Relaxed point defects in Sr2CoO4 (I4/mmm)

Each is one defect in a periodic cell, named by the atoms that it adds and removes. Nearby atoms may have rearranged, and its site needn't be the most stable one. Unless it was free, the lattice is the bulk crystal's, which may come from another functional.

One O vacancy (Co9O35Sr18, net moment 29 μB), relaxed in r2SCAN+U:
62
Lattice="-5.8265 -5.8265 -6.0974 -5.8265 5.8265 -6.0974 5.8265 5.8265 -6.0974" pbc="T T T"
O -3.883 3.897 -14.122
O -3.864 7.769 -14.084
Sr -9.601 1.942 -13.957
Sr -2.052 1.942 -13.957
Sr -5.827 1.942 -13.902
Sr -1.962 5.825 -13.887
Co -7.758 0.002 -12.195
Co -3.895 0.002 -12.195
O -9.741 0.091 -12.195
O -1.912 0.091 -12.195
O -7.725 1.942 -12.195
O -3.928 1.942 -12.195
O -1.912 3.794 -12.195
Co -7.758 3.883 -12.195
O -5.827 3.922 -12.195
Co -3.895 3.883 -12.195
O -3.869 5.824 -12.195
Co -3.875 7.769 -12.195
O -1.937 7.769 -12.195
Sr -5.827 1.942 -10.488
Sr -1.962 5.825 -10.503
O 0 0.274 -10.374
Sr -9.601 1.942 -10.433
Sr -2.052 1.942 -10.433
O 0 3.611 -10.374
O -7.77 -0.013 -10.268
O -3.883 -0.013 -10.268
O -3.883 3.897 -10.268
O -3.864 7.769 -10.306
O 0 7.769 -10.288
O -1.943 -1.929 -8.024
O -5.827 1.942 -8.004
O -1.962 1.942 -7.986
O -1.943 5.813 -8.024
O 1.943 5.813 -8.024
O -5.827 -2.216 -7.918
Sr -3.865 -0.002 -7.789
Sr 0 0.018 -7.805
Sr -3.865 3.886 -7.789
Sr 0 3.867 -7.805
Sr 3.865 3.886 -7.789
O -3.915 -2.033 -6.097
Co -5.827 -1.908 -6.097
O -5.827 -0.018 -6.097
O -1.957 -0.003 -6.097
Co -5.827 1.942 -6.097
O -3.889 1.942 -6.097
Co -1.951 1.942 -6.097
O 0 1.942 -6.097
O -5.827 3.903 -6.097
O -1.957 3.887 -6.097
O 1.957 3.887 -6.097
Co -5.827 5.793 -6.097
O 0 5.788 -6.097
Sr -3.865 -0.002 -4.405
Sr 0 0.018 -4.389
Sr -3.865 3.886 -4.405
Sr 0 3.867 -4.389
Sr 3.865 3.886 -4.405
O -1.943 -1.929 -4.171
O -1.962 1.942 -4.209
O 0 0.274 -1.821
